Relaxed structures from a DFT study of these cases:
- an O vacancy near the interface of amorphous SiO2 on amorphous InGaZnO4
- an O vacancy with added S near the interface of amorphous SiO2 on amorphous InGaZnO4

They can include metastable forms and reference structures, such as a clean host or a free molecule. Learned potentials proposed many of the starting structures, and made any amorphous part.

A periodic cell (Ga20In20O149SSi35Zn20, charge +2), relaxed in r2SCAN:
245
Lattice="11 0 0 0 11 0 0 0 26.3236" pbc="T T T"
O 6.88 4.531 0.002
Si 9.318 10.105 0.076
O 4.71 10.277 0.076
O 7.629 9.986 0.197
O 9.79 0.572 0.396
O 6.688 1.89 0.398
Zn 0.49 5.785 0.426
Zn 8.811 2.136 0.531
O 4.615 3.781 0.528
O 1.554 7.492 0.534
O 2.102 2.503 0.649
Ga 6.246 0.154 0.693
O 2.07 10.409 0.807
In 5.42 5.801 0.904
O 9.602 6.036 0.919
O 6.659 7.466 1.144
O 10.027 9.079 1.148
In 8.683 7.578 1.803
Ga 0.888 8.792 1.849
Zn 2.981 3.881 1.854
O 9.011 3.3 2.045
In 1.848 1.043 2.135
O 1.052 4.763 2.09
O 5.997 10.794 2.464
O 4.247 5.445 2.629
Zn 4.546 9.418 2.645
Ga 10.631 3.683 2.752
O 2.67 8.503 2.845
O 5.918 2.884 3.084
O 10.912 7.595 3.124
O 0.678 10.324 3.112
O 0.433 2.12 3.277
O 3.123 2.537 3.314
Zn 7.799 2.655 3.355
O 3.48 10.95 3.36
O 8.114 8.592 3.524
Ga 5.47 4.529 3.743
Zn 0.743 5.951 3.676
Zn 3.617 7 3.653
Zn 7.475 10.381 3.707
O 6.979 5.594 3.783
In 5.029 1.228 3.946
O 8.511 0.975 4.053
Ga 2.183 9.898 4.128
O 5.071 8.246 4.269
O 10.251 4.67 4.357
In 10.564 0.685 4.534
Zn 6.801 7.41 4.507
In 9.812 8.257 4.798
O 2.316 6.162 4.859
Ga 2.474 2.274 5.024
O 6.283 10.942 5.234
O 1.645 0.638 5.335
O 7.241 3.179 5.447
O 4.724 4.7 5.426
In 8.286 5.011 5.402
O 2.14 9.077 5.726
O 9.87 10.078 5.724
O 4.2 1.976 5.808
O 8.348 7.057 5.806
Zn 5.258 9.344 5.912
O 1.758 3.643 6.026
Zn 10.816 3.77 6.082
In 7.903 1.246 6.203
O 10.066 1.97 6.181
O 0.002 7.263 6.246
Ga 1.799 7.386 6.197
Ga 3.082 4.944 6.3
Ga 5.588 3.507 6.633
O 9.493 4.851 7.222
O 4.112 10.237 7.202
In 1.846 10.628 7.191
O 5.933 8.028 7.313
O 2.759 6.429 7.423
Ga 4.483 1.013 7.504
O 6.111 1.863 7.493
O 6.661 4.809 7.537
Ga 9.863 6.686 7.578
Zn 9.728 9.989 7.659
O 3.91 4.011 7.803
O 7.729 10.602 7.881
O 2.78 1.317 8.23
Zn 10.456 1.823 8.169
Ga 7.308 8.785 8.21
O 8.526 2.161 8.311
Zn 5.66 6.337 8.285
O 9.079 8.215 8.336
O 0.157 0.033 8.359
Ga 7.895 3.894 8.611
O 2.061 9.028 8.599
Ga 2.561 3.073 8.661
O 0.707 3.298 8.837
O 0.217 6.314 8.905
Ga 6.992 1.049 9.092
In 4.155 9.516 9.26
O 5.106 0.44 9.445
In 2.116 7.084 9.359
Ga 10.79 4.692 9.645
O 4.247 7.402 9.659
O 6.687 3.048 9.89
O 8.957 4.796 9.861
O 6.775 8.677 10.017
Zn 1.057 9.83 10.112
O 6.379 5.873 10.18
O 3.353 3.165 10.426
Zn 5.201 4.034 10.645
O 7.759 0.44 10.666
O 2.89 10.277 10.88
Ga 5.607 7.475 10.997
In 8.49 9.475 11.02
O 10.433 10.28 10.957
In 3.763 1.136 11.08
Ga 7.964 5.679 11.222
O 1.498 7.988 11.193
O 9.773 2.385 11.409
O 0.502 4.891 11.357
In 7.705 2.297 11.619
Zn 1.884 3.572 11.707
O 8.954 7.155 11.736
Ga 10.692 0.877 11.865
O 1.404 1.646 11.976
O 5.622 1.995 12.119
O 4.86 8.799 12.11
In 0.272 6.837 12.418
O 7.929 4.283 12.494
Zn 10.154 3.874 12.602
O 5.925 6.463 12.633
S 4.965 5.153 12.778
In 2.83 8.966 12.778
O 7.711 9.428 12.924
O 3.658 0.946 13.268
O 2.28 6.734 13.424
O 10.004 0.083 13.479
O 2.484 3.977 13.526
Si 5.19 1.383 13.605
Zn 8.588 7.829 13.641
O 10.244 5.512 13.698
O 10.5 8.38 13.679
Ga 5.837 9.172 13.67
O 1.427 10.217 13.809
O 6.063 0.043 13.863
Zn 8.015 0.077 13.984
Si 3.048 5.426 13.982
In 1.862 1.732 14.088
O 8.233 2.061 14.125
O 10.879 2.704 14.107
Si 10.892 9.87 14.178
In 6.833 3.852 14.365
O 4.105 9.12 14.608
O 5.391 2.483 14.723
O 6.841 8.005 14.76
Si 9.567 2.488 15.01
Si 9.841 5.429 15.256
O 9.053 3.997 15.496
O 6.418 5.418 15.51
O 3.459 5.557 15.527
O 8.775 6.628 15.55
O 10.387 9.972 15.733
Si 7.129 6.799 15.8
O 2.12 1.871 16.045
O 0.164 5.519 16.131
O 9.835 1.508 16.249
Si 4.096 9.581 16.181
O 5.384 10.544 16.357
O 7.936 10.779 16.44
O 2.773 10.38 16.639
Si 9.549 10.966 16.696
O 4.47 3.631 17.033
Si 3.663 5.014 17.058
Si 2.494 0.881 17.242
O 4.346 8.334 17.156
Si 6.546 0.117 17.288
O 6.789 7.266 17.295
O 6.348 1.716 17.463
O 2.168 4.843 17.68
Si 0.667 5.437 17.664
Si 4.987 2.454 17.998
O 4.528 5.987 18.024
Si 5.333 7.383 18.009
O 3.813 1.347 18.077
O 0.647 6.958 18.224
O 9.924 10.72 18.225
O 1.287 0.834 18.311
O 10.616 4.518 18.481
O 6.552 10.408 18.739
Si 10.908 0.68 19.108
O 10.074 2.056 19.267
O 5.359 3.077 19.446
O 5.737 7.992 19.459
O 2.639 8.085 19.587
Si 1.185 7.375 19.684
Si 10.338 3.562 19.76
Si 5.901 9.547 19.946
O 4.372 9.948 20.325
O 3.107 3.997 20.423
O 0.188 8.406 20.43
O 0.198 0.039 20.545
O 1.328 6.016 20.534
O 9.089 4.117 20.649
O 0.645 3.503 20.693
Si 4.682 3.836 20.688
O 5.247 5.344 20.894
Si 3.344 8.82 20.858
Si 1.764 4.572 21.085
Si 0.606 9.698 21.334
O 6.752 9.752 21.288
O 2.186 9.594 21.674
O 4.022 7.654 21.774
O 4.904 2.982 22.04
Si 4.994 6.401 22.092
Si 8.786 3.959 22.232
O 6.452 6.965 22.446
O 7.491 3.043 22.476
O 1.909 4.747 22.678
O 10.856 9.718 22.742
O 8.875 8.023 22.837
Si 6.778 10.368 22.8
O 6.081 0.824 22.874
O 10.121 3.384 22.935
Si 6.084 2.422 22.983
O 8.521 5.393 23.002
O 8.364 10.608 23.1
Si 7.838 6.864 23.221
O 4.362 5.563 23.359
Si 9.435 9.445 23.405
Si 2.913 5.033 23.894
O 6.106 9.387 23.873
O 5.77 2.888 24.506
Si 10.54 3.386 24.5
O 0.708 2.296 24.732
O 2.957 3.637 24.73
O 2.351 6.278 24.796
O 7.578 6.895 24.836
O 9.673 9.39 24.995
O 2.957 0.875 25.098
O 10.888 4.875 25.096
O 2.811 9.054 25.062
O 9.101 3.132 25.251
Si 2.207 2.326 25.357
In 8.703 5.22 25.601
In 6.202 8.433 25.634
Si 2.754 7.554 25.718
Si 3.121 10.442 25.878
Si 5.927 3.213 26.075
O 4.311 7.289 26.198

A periodic cell (Ga20In20O149SSi35Zn20, charge +1, net moment 1 μB), relaxed in r2SCAN:
245
Lattice="11 0 0 0 11 0 0 0 26.3236" pbc="T T T"
O 6.852 4.563 0.003
Si 9.302 10.104 0.102
O 4.709 10.306 0.1
O 7.607 10.001 0.174
O 9.762 0.57 0.444
O 6.702 1.916 0.435
Zn 0.457 5.804 0.543
O 1.53 7.504 0.522
Zn 8.82 2.154 0.611
O 4.613 3.785 0.591
Ga 6.253 0.178 0.724
O 2.127 2.535 0.719
O 2.05 10.444 0.82
In 5.387 5.829 0.928
O 9.56 6.039 0.998
O 6.652 7.479 1.151
O 9.981 9.062 1.175
In 8.64 7.573 1.917
Ga 0.878 8.77 1.885
Zn 2.987 3.908 1.961
O 9.03 3.293 2.143
In 1.863 1.047 2.179
O 1.065 4.783 2.178
O 6.014 10.829 2.49
Zn 4.561 9.437 2.647
O 4.272 5.467 2.676
Ga 10.663 3.685 2.832
O 2.649 8.507 2.83
O 5.958 2.911 3.131
O 10.904 7.545 3.1
O 0.671 10.287 3.169
O 0.441 2.093 3.318
O 3.471 10.972 3.333
O 3.132 2.547 3.404
Zn 7.821 2.599 3.437
Zn 3.626 7.045 3.717
O 8.116 8.578 3.662
Ga 5.542 4.577 3.765
Zn 0.783 5.973 3.839
Zn 7.41 10.348 3.801
O 6.994 5.717 3.898
In 5.005 1.269 3.993
O 8.509 0.92 4.146
Ga 2.211 9.89 4.144
O 5.077 8.297 4.222
O 10.291 4.658 4.431
In 10.584 0.667 4.597
Zn 6.793 7.492 4.817
In 9.921 8.264 4.8
O 2.354 6.241 4.939
Ga 2.469 2.226 5.111
O 6.195 10.958 5.261
O 1.652 0.581 5.421
O 4.753 4.641 5.418
In 8.345 5.02 5.387
O 7.274 3.213 5.511
O 2.59 9.107 5.725
O 10.044 10.028 5.783
O 4.144 1.852 5.905
O 8.577 7.034 5.912
Zn 5.014 9.427 5.891
O 1.756 3.654 6.029
O 10.088 1.949 6.222
Zn 10.821 3.75 6.191
Ga 3.089 4.964 6.206
O 0.176 7.225 6.182
In 7.912 1.269 6.263
Ga 1.939 7.574 6.489
Ga 5.613 3.564 6.721
O 6.136 8.013 6.866
O 9.446 4.833 7.264
In 2.003 10.574 7.293
O 3.179 6.468 7.353
O 6.132 1.903 7.521
Ga 9.918 6.73 7.487
O 4.225 10.198 7.537
O 6.586 4.947 7.61
Ga 4.519 1.031 7.664
O 3.911 3.976 7.733
Zn 9.855 10.006 7.704
O 7.837 10.68 7.807
Zn 5.274 6.486 7.864
Ga 7.379 8.825 7.948
Zn 10.477 1.797 8.217
O 8.569 2.24 8.332
O 9.127 8.256 8.335
O 1.72 8.662 8.259
O 0.285 0.046 8.418
O 2.805 1.327 8.42
Ga 2.558 3.153 8.642
Ga 7.969 4.036 8.556
O 0.707 3.309 8.77
O 0.267 6.274 8.778
Ga 7.048 1.202 9.149
In 2.251 6.895 9.381
O 4.389 7.449 9.46
O 5.171 0.663 9.617
Ga 10.863 4.714 9.623
In 4.717 9.588 9.622
O 6.741 8.845 9.706
O 6.792 3.125 9.856
O 9.041 4.784 9.912
Zn 1.033 9.565 9.963
O 3.36 3.198 10.403
O 6.536 5.849 10.6
O 7.831 0.51 10.704
Zn 5.269 3.867 10.746
O 2.935 10.095 10.725
In 8.455 9.436 10.805
In 3.245 1.132 10.874
O 10.427 10.142 10.856
Ga 5.245 7 11.04
O 1.535 7.948 11.172
Ga 8.19 5.686 11.313
O 9.928 2.372 11.369
O 0.553 4.958 11.35
In 7.9 2.458 11.55
Zn 2.389 4.382 11.603
Ga 10.709 0.752 11.736
O 4.191 5.452 11.675
O 9.099 7.221 11.728
O 1.391 1.478 11.899
O 4.887 8.529 12.016
O 5.907 2.52 12.303
In 0.235 6.889 12.412
Zn 10.436 3.826 12.598
O 8.123 4.34 12.602
In 2.796 8.878 12.742
O 7.676 9.399 12.749
O 3.73 1.223 12.983
S 4.948 5.568 13.282
O 10.032 0.038 13.386
O 6.041 0.111 13.513
Si 5.243 1.535 13.471
O 2.197 6.821 13.537
Ga 5.867 9.203 13.509
Zn 8.027 0.135 13.594
O 2.365 4.133 13.563
Zn 8.621 7.915 13.603
O 10.354 5.494 13.729
O 10.5 8.378 13.753
O 1.467 10.158 13.778
In 1.93 1.923 13.925
O 8.276 2.009 14.107
O 10.91 2.672 14.13
Si 2.949 5.531 14.171
Si 10.928 9.883 14.166
In 6.839 3.753 14.277
O 4.175 9.202 14.475
O 6.824 7.929 14.583
O 5.398 2.391 14.806
Si 9.581 2.466 15.006
Si 9.835 5.399 15.241
O 6.324 5.395 15.354
O 9.041 3.97 15.468
O 8.724 6.569 15.507
O 3.234 5.631 15.735
Si 7.082 6.757 15.685
O 10.425 10.039 15.713
O 2.223 1.918 15.895
Si 4.149 9.641 16.063
O 0.102 5.485 16.209
O 5.455 10.577 16.247
O 9.833 1.535 16.284
O 2.82 10.425 16.522
O 7.961 10.772 16.531
Si 9.566 10.983 16.702
O 4.349 8.373 17.032
Si 2.527 0.93 17.106
O 4.435 3.715 17.117
Si 3.549 5.044 17.215
O 6.711 7.217 17.175
Si 6.55 0.17 17.263
O 6.353 1.772 17.437
Si 0.575 5.416 17.746
O 2.074 4.807 17.861
Si 5.291 7.428 17.941
O 3.825 1.356 17.999
Si 4.985 2.478 17.99
O 4.424 6.076 18.105
O 1.296 0.916 18.152
O 9.996 10.702 18.22
O 0.561 6.945 18.284
O 10.514 4.511 18.56
O 6.443 10.506 18.735
Si 10.995 0.677 19.055
O 10.118 2.013 19.313
O 5.738 8.06 19.366
O 5.337 3.027 19.475
O 2.582 8.091 19.597
Si 1.132 7.373 19.727
Si 10.32 3.52 19.824
Si 5.848 9.594 19.925
O 4.314 9.936 20.341
O 0.411 0.026 20.459
O 3.119 4.027 20.46
O 0.143 8.403 20.484
O 1.308 6.026 20.59
O 0.647 3.507 20.731
Si 4.69 3.813 20.717
O 9.062 4.027 20.723
O 5.309 5.301 20.911
Si 3.322 8.78 20.876
Si 1.764 4.579 21.12
Si 0.622 9.703 21.345
O 6.702 9.779 21.272
O 4.049 7.601 21.727
O 2.175 9.492 21.763
O 4.898 2.968 22.074
Si 5.031 6.372 22.093
Si 8.778 3.934 22.312
O 6.481 6.963 22.439
O 7.482 3.026 22.586
O 1.917 4.733 22.712
O 10.797 9.84 22.703
Si 6.723 10.353 22.806
O 6.034 0.811 22.918
O 8.901 8.034 22.858
Si 6.056 2.408 23.045
O 10.123 3.388 23.018
O 8.53 5.397 23.025
O 8.302 10.598 23.121
Si 7.857 6.873 23.238
O 4.382 5.552 23.361
Si 9.419 9.478 23.416
Si 2.923 5.06 23.916
O 6.052 9.346 23.854
O 5.719 2.87 24.561
Si 10.547 3.425 24.584
O 0.719 2.341 24.816
O 2.959 3.692 24.794
O 2.362 6.343 24.751
O 7.584 6.919 24.846
O 9.693 9.438 25
O 2.969 0.924 25.14
O 2.805 9.096 25.084
O 10.889 4.92 25.165
O 9.112 3.168 25.34
Si 2.224 2.372 25.428
In 8.692 5.258 25.66
Si 2.738 7.588 25.721
In 6.192 8.452 25.652
Si 3.117 10.48 25.911
Si 5.916 3.227 26.122
O 4.292 7.312 26.209

A periodic cell (Ga20In20O149SSi35Zn20, charge +4), relaxed in HSE06:
245
Lattice="11 0 0 0 11 0 0 0 26.3236" pbc="T T T"
O 6.93 4.528 0.052
Si 9.34 10.076 0.066
O 7.655 9.988 0.24
O 4.628 10.298 0.211
Zn 8.894 2.083 0.31
O 9.86 0.525 0.386
O 6.717 1.894 0.397
Zn 0.533 5.8 0.391
O 4.661 3.791 0.522
O 1.625 7.469 0.539
Ga 6.238 0.146 0.645
O 2.059 2.473 0.59
O 1.999 10.36 0.761
In 5.474 5.795 0.956
O 9.657 5.997 0.979
O 6.78 7.409 1.106
O 10.071 9.048 1.114
Zn 2.998 3.868 1.748
In 8.766 7.579 1.819
Ga 0.915 8.812 1.792
O 9.15 3.216 1.884
In 1.787 1.021 2.049
O 1.084 4.763 2.087
O 5.968 10.897 2.44
Zn 4.456 9.509 2.486
Ga 10.672 3.689 2.715
O 4.259 5.466 2.655
O 2.611 8.531 2.851
Zn 7.776 2.578 2.962
O 10.909 7.597 3.124
O 0.632 10.374 3.053
O 3.119 2.541 3.187
O 5.963 2.952 3.207
O 3.402 10.973 3.312
O 0.519 2.179 3.383
O 8.157 8.676 3.493
Zn 0.768 5.963 3.647
Zn 3.611 7.054 3.626
Zn 7.429 10.44 3.651
In 4.921 1.296 3.84
Ga 5.426 4.577 3.824
O 6.921 5.64 3.757
O 8.471 1.062 3.991
Ga 2.112 9.933 4.11
O 5.067 8.342 4.152
O 10.219 4.639 4.335
Zn 6.8 7.497 4.398
In 10.491 0.69 4.479
Ga 2.256 2.299 4.813
In 9.841 8.242 4.793
O 2.329 6.155 4.876
O 6.242 0.12 5.186
In 8.323 5.079 5.242
O 1.553 0.627 5.282
O 4.664 4.755 5.537
O 4.005 2.062 5.629
O 7.166 3.401 5.697
O 8.339 7.08 5.698
O 2 9.075 5.7
O 9.998 10.05 5.689
Zn 5.257 9.475 5.776
O 1.625 3.636 5.951
In 7.785 1.411 6.099
Zn 10.684 3.73 6.112
O 9.925 1.942 6.175
O 0.021 7.124 6.238
Ga 1.812 7.374 6.19
Ga 2.963 4.857 6.309
Ga 5.593 3.634 6.717
O 4.014 10.272 7.039
O 5.94 8.134 7.102
In 1.561 10.6 7.115
Ga 4.237 1.08 7.172
O 9.256 4.886 7.281
O 2.931 6.48 7.419
O 5.825 1.927 7.521
Ga 9.876 6.653 7.598
Zn 9.6 10.014 7.576
Zn 5.051 6.596 7.808
O 7.627 10.586 7.782
O 3.595 3.922 7.939
O 6.215 4.973 7.921
O 2.62 1.181 8.1
Ga 7.296 8.736 8.112
Zn 10.177 1.781 8.207
O 9.067 8.201 8.216
O 8.271 2.251 8.256
O 10.98 0.04 8.377
Ga 7.779 4.052 8.619
O 1.919 9.016 8.582
Ga 2.242 2.848 8.69
O 0.439 3.236 8.822
Ga 6.839 0.969 8.941
O 0.255 6.201 8.885
In 3.919 9.679 9.069
In 2.111 7.072 9.394
O 5.074 0.341 9.496
O 4.323 7.621 9.514
Zn 4.765 3.907 9.685
Ga 10.701 4.671 9.755
O 6.558 3.31 9.927
O 8.837 4.868 9.98
O 6.977 8.562 9.967
Zn 1.009 9.756 10.213
O 3.128 2.833 10.36
O 7.724 0.546 10.496
Ga 5.578 7.796 10.877
O 2.865 10.206 10.941
O 4.118 5.276 11.032
In 8.445 9.681 11.004
O 10.41 10.306 11.036
In 3.851 1.025 11.148
O 1.484 7.907 11.199
O 0.485 4.795 11.418
In 7.577 2.388 11.487
O 9.662 2.317 11.564
Ga 8.117 5.588 11.591
Zn 1.967 3.528 11.807
O 6.244 6.244 11.753
O 9.111 7.061 11.89
Ga 10.665 0.866 12.002
O 5.657 1.803 12.109
O 1.348 1.623 12.162
S 5.001 5.24 12.315
O 4.901 8.725 12.26
In 0.289 6.772 12.479
O 7.954 4.144 12.704
Zn 10.237 3.721 12.771
In 2.864 8.962 12.877
O 7.744 9.525 12.909
O 3.707 0.869 13.32
O 2.713 4.187 13.45
O 2.344 6.894 13.501
O 10.061 0.029 13.617
Si 5.231 1.361 13.633
Zn 8.674 7.938 13.63
O 10.342 5.41 13.777
O 10.592 8.346 13.771
Ga 5.895 9.232 13.77
O 1.477 10.191 13.946
O 6.135 0.072 14.03
Si 3.13 5.598 14.028
Zn 8.091 0.105 14.147
In 1.863 1.442 14.204
O 10.991 2.647 14.292
Si 10.939 9.818 14.316
O 8.368 2.009 14.502
O 5.395 2.568 14.63
O 6.921 7.934 14.637
In 7.061 3.662 14.67
O 4.189 9.158 14.689
Si 9.745 2.459 15.279
O 6.455 5.428 15.277
Si 9.949 5.431 15.339
O 3.639 5.656 15.53
O 8.829 6.585 15.565
O 9.229 3.988 15.717
Si 7.191 6.756 15.727
O 10.449 9.903 15.863
O 2.217 1.848 16.096
O 0.285 5.646 16.159
Si 4.187 9.58 16.276
O 10.057 1.443 16.466
O 5.516 10.474 16.49
O 8.053 10.794 16.581
O 2.88 10.398 16.711
Si 9.667 10.911 16.864
O 4.563 3.656 17.012
Si 3.783 5.056 17.064
O 6.827 7.239 17.199
O 4.38 8.295 17.202
Si 2.586 0.89 17.321
Si 6.646 0.142 17.398
O 6.414 1.75 17.454
O 2.284 4.926 17.653
Si 0.773 5.491 17.692
Si 5.063 2.498 18.017
Si 5.432 7.386 18.019
O 3.903 1.39 18.128
O 4.666 5.972 18.06
O 0.689 6.981 18.302
O 1.396 0.81 18.391
O 10.753 4.486 18.435
O 10.057 10.638 18.38
O 6.652 10.517 18.877
Si 0.028 0.665 19.207
O 10.184 2.035 19.284
O 5.434 3.148 19.442
O 5.899 8.032 19.424
O 2.679 8.091 19.641
Si 10.449 3.554 19.727
Si 1.219 7.406 19.761
Si 5.98 9.562 20.001
O 4.436 9.92 20.332
O 3.204 4.12 20.453
O 0.25 8.459 20.504
O 9.165 4.109 20.552
O 1.342 6.048 20.611
O 0.335 0.09 20.663
O 0.751 3.515 20.664
Si 4.771 3.889 20.704
O 5.4 5.364 20.945
Si 3.407 8.815 20.898
Si 1.826 4.604 21.111
Si 0.704 9.725 21.423
O 6.772 9.721 21.379
O 4.091 7.638 21.785
O 2.28 9.587 21.754
O 4.965 2.99 22.029
Si 8.838 3.982 22.128
Si 5.065 6.404 22.133
O 7.555 3.061 22.412
O 6.471 7.03 22.57
O 1.945 4.729 22.711
O 10.18 3.437 22.843
O 8.574 5.428 22.832
O 8.925 8.056 22.788
O 10.939 9.736 22.825
O 6.152 0.857 22.893
Si 6.838 10.401 22.855
Si 6.162 2.453 22.959
O 8.43 10.633 23.105
Si 7.934 6.863 23.173
O 4.406 5.539 23.364
Si 9.485 9.454 23.398
Si 2.975 4.989 23.904
O 6.169 9.503 24.007
Si 10.571 3.435 24.402
O 5.869 2.936 24.489
O 0.711 2.32 24.659
O 3.014 3.575 24.713
O 7.742 6.855 24.805
O 2.44 6.204 24.862
O 9.639 9.342 24.994
O 2.922 0.824 25.074
O 9.113 3.17 25.122
O 10.896 4.894 25.073
O 2.866 9.003 25.06
Si 2.198 2.289 25.297
In 6.361 8.338 25.602
In 8.757 5.209 25.655
Si 2.836 7.515 25.734
Si 3.095 10.405 25.866
Si 5.974 3.232 26.059
O 4.395 7.284 26.229

A periodic cell (Ga20In20O149SSi35Zn20, charge +3, net moment 1 μB), relaxed in HSE06:
245
Lattice="11 0 0 0 11 0 0 0 26.3236" pbc="T T T"
O 6.898 4.533 0.041
Si 9.321 10.075 0.036
O 4.684 10.311 0.074
O 7.636 9.996 0.207
O 9.843 0.533 0.288
Zn 8.875 2.091 0.338
O 6.714 1.902 0.436
Zn 0.5 5.82 0.385
O 4.636 3.786 0.537
O 1.59 7.499 0.534
O 2.066 2.486 0.604
Ga 6.233 0.152 0.66
O 2.063 10.391 0.779
In 5.443 5.804 0.938
O 9.62 6.042 0.937
O 6.728 7.433 1.09
O 10.046 9.081 1.119
Zn 2.984 3.878 1.786
In 8.718 7.604 1.793
Ga 0.899 8.819 1.82
O 9.12 3.247 1.88
In 1.817 1.033 2.075
O 1.064 4.774 2.06
O 5.948 10.855 2.441
O 4.256 5.463 2.644
Zn 4.475 9.486 2.607
Ga 10.663 3.685 2.697
O 2.61 8.538 2.87
Zn 7.772 2.601 2.995
O 10.896 7.616 3.108
O 0.64 10.373 3.059
O 3.111 2.537 3.221
O 5.94 2.94 3.165
O 0.483 2.158 3.323
O 3.415 10.975 3.361
O 8.117 8.665 3.475
Zn 0.733 5.97 3.627
Zn 3.604 7.039 3.619
O 6.943 5.643 3.712
Zn 7.434 10.444 3.678
Ga 5.453 4.573 3.806
In 4.946 1.292 3.888
O 8.452 1.078 3.992
Ga 2.104 9.948 4.138
O 5.051 8.313 4.205
O 10.21 4.668 4.292
Zn 6.789 7.478 4.418
In 10.488 0.715 4.486
O 2.3 6.178 4.835
In 9.806 8.259 4.769
Ga 2.313 2.282 4.877
O 6.24 0.084 5.19
In 8.305 5.068 5.245
O 1.546 0.637 5.31
O 4.691 4.787 5.487
O 9.858 10.084 5.63
O 4.032 2.015 5.684
O 7.136 3.396 5.652
O 8.33 7.076 5.697
O 2.03 9.109 5.736
Zn 5.242 9.467 5.821
O 1.646 3.677 5.889
In 7.795 1.42 6.13
O 9.956 2.001 6.125
Zn 10.719 3.781 6.057
O 0.005 7.194 6.214
Ga 1.798 7.395 6.153
Ga 2.985 4.904 6.25
Ga 5.551 3.667 6.764
O 5.951 8.149 7.138
O 4.045 10.283 7.128
O 9.332 4.908 7.221
In 1.699 10.649 7.184
Ga 4.327 1.085 7.283
O 2.892 6.509 7.377
O 5.928 1.932 7.485
Zn 9.633 10.065 7.548
Ga 9.866 6.697 7.571
O 3.723 3.992 7.785
O 6.373 4.984 7.841
O 7.659 10.665 7.796
Zn 5.171 6.547 7.874
Zn 10.313 1.853 8.141
Ga 7.306 8.828 8.111
O 2.704 1.27 8.182
O 8.391 2.264 8.219
O 9.069 8.246 8.22
O 0.027 0.086 8.3
Ga 7.868 4.043 8.556
Ga 2.456 2.991 8.694
O 2.01 9.103 8.668
O 0.618 3.296 8.799
O 0.258 6.275 8.867
Ga 6.883 1.108 9.005
In 4.069 9.652 9.175
In 2.122 7.124 9.33
O 5.076 0.445 9.504
O 4.315 7.532 9.502
Ga 10.806 4.691 9.699
O 6.673 3.133 9.857
O 8.967 4.774 9.905
O 6.891 8.743 9.941
Zn 1.125 9.753 10.319
O 3.313 3.041 10.388
Zn 5.16 4.123 10.397
O 7.761 0.554 10.539
O 6.427 5.928 10.733
Ga 5.698 7.579 10.794
In 8.502 9.678 10.957
O 3.004 10.194 11.019
O 10.479 10.336 11.003
In 3.806 1.115 11.153
O 1.57 7.884 11.223
O 0.531 4.857 11.396
Ga 8.11 5.616 11.366
O 9.772 2.338 11.544
In 7.705 2.375 11.527
O 4.043 5.169 11.696
Zn 2.041 3.661 11.778
O 9.118 7.067 11.815
Ga 10.773 0.887 12.002
O 1.455 1.686 12.094
O 5.684 2.008 12.128
O 4.97 8.401 12.252
In 0.267 6.793 12.47
O 7.964 4.217 12.616
Zn 10.259 3.793 12.717
In 2.89 8.829 12.868
O 7.753 9.48 12.857
S 4.775 5.425 13.055
O 3.721 1.026 13.327
O 10.093 0.029 13.57
Si 5.269 1.422 13.614
O 2.17 6.769 13.609
Zn 8.66 7.887 13.583
O 2.337 4.035 13.704
Ga 5.923 9.18 13.672
O 10.292 5.436 13.784
O 10.535 8.338 13.755
O 1.503 10.084 13.84
O 6.119 0.058 13.865
Zn 8.095 0.073 14.032
In 1.963 1.849 14.182
O 10.944 2.646 14.23
Si 2.893 5.461 14.22
Si 10.978 9.808 14.26
O 8.338 1.991 14.353
In 7.079 3.735 14.543
O 6.949 7.907 14.63
O 4.218 9.125 14.612
O 5.47 2.551 14.703
Si 9.686 2.423 15.186
O 6.4 5.421 15.326
Si 9.914 5.392 15.344
O 9.155 3.944 15.644
O 3.373 5.584 15.728
O 8.807 6.533 15.652
Si 7.173 6.742 15.748
O 10.472 9.915 15.813
O 2.165 1.868 16.139
O 0.257 5.513 16.184
Si 4.18 9.573 16.194
O 9.986 1.441 16.403
O 5.501 10.484 16.389
O 8.028 10.768 16.523
O 2.866 10.385 16.62
Si 9.645 10.896 16.796
O 4.475 3.631 17.126
O 4.36 8.301 17.147
Si 3.647 4.999 17.224
O 6.764 7.217 17.212
Si 6.622 0.119 17.335
Si 2.558 0.845 17.294
O 6.383 1.721 17.461
Si 0.675 5.432 17.745
O 2.168 4.827 17.862
Si 5.359 7.375 18.009
O 3.882 1.302 18.12
Si 5.026 2.432 18.052
O 4.553 5.987 18.126
O 0.615 6.952 18.288
O 10.01 10.626 18.322
O 1.373 0.725 18.372
O 10.593 4.491 18.477
O 6.601 10.459 18.799
Si 10.99 0.62 19.171
O 10.166 2.001 19.267
O 5.824 8.014 19.418
O 5.394 3.033 19.502
O 2.628 8.108 19.59
Si 10.362 3.517 19.749
Si 1.187 7.384 19.73
Si 5.938 9.551 19.962
O 4.401 9.919 20.321
O 3.147 4.001 20.482
O 0.208 8.408 20.501
O 0.27 0.038 20.632
O 9.071 4.027 20.589
O 1.371 6.027 20.57
O 0.673 3.522 20.673
Si 4.718 3.806 20.738
O 5.32 5.298 20.928
Si 3.367 8.804 20.86
Si 1.786 4.575 21.106
O 6.764 9.741 21.315
Si 0.658 9.685 21.405
O 4.045 7.61 21.729
O 2.238 9.564 21.725
O 4.921 2.949 22.085
Si 5.017 6.377 22.091
Si 8.785 3.939 22.174
O 7.511 3.014 22.476
O 6.446 6.986 22.47
O 1.901 4.739 22.703
O 8.89 8.012 22.776
O 10.904 9.695 22.811
Si 6.815 10.36 22.819
O 6.116 0.808 22.919
O 10.146 3.414 22.864
O 8.523 5.392 22.867
Si 6.117 2.403 23.008
O 8.404 10.593 23.09
Si 7.869 6.841 23.162
O 4.363 5.552 23.351
Si 9.451 9.408 23.39
Si 2.927 5.017 23.898
O 6.15 9.395 23.907
Si 10.546 3.442 24.424
O 5.82 2.879 24.533
O 0.694 2.338 24.683
O 2.977 3.616 24.723
O 2.39 6.249 24.831
O 7.641 6.849 24.784
O 2.836 9.033 25.049
O 9.611 9.291 24.984
O 2.911 0.856 25.06
O 9.09 3.185 25.145
O 10.869 4.913 25.062
Si 2.186 2.315 25.313
In 8.715 5.229 25.632
In 6.277 8.378 25.604
Si 2.793 7.546 25.723
Si 3.113 10.436 25.847
Si 5.952 3.222 26.093
O 4.348 7.29 26.215
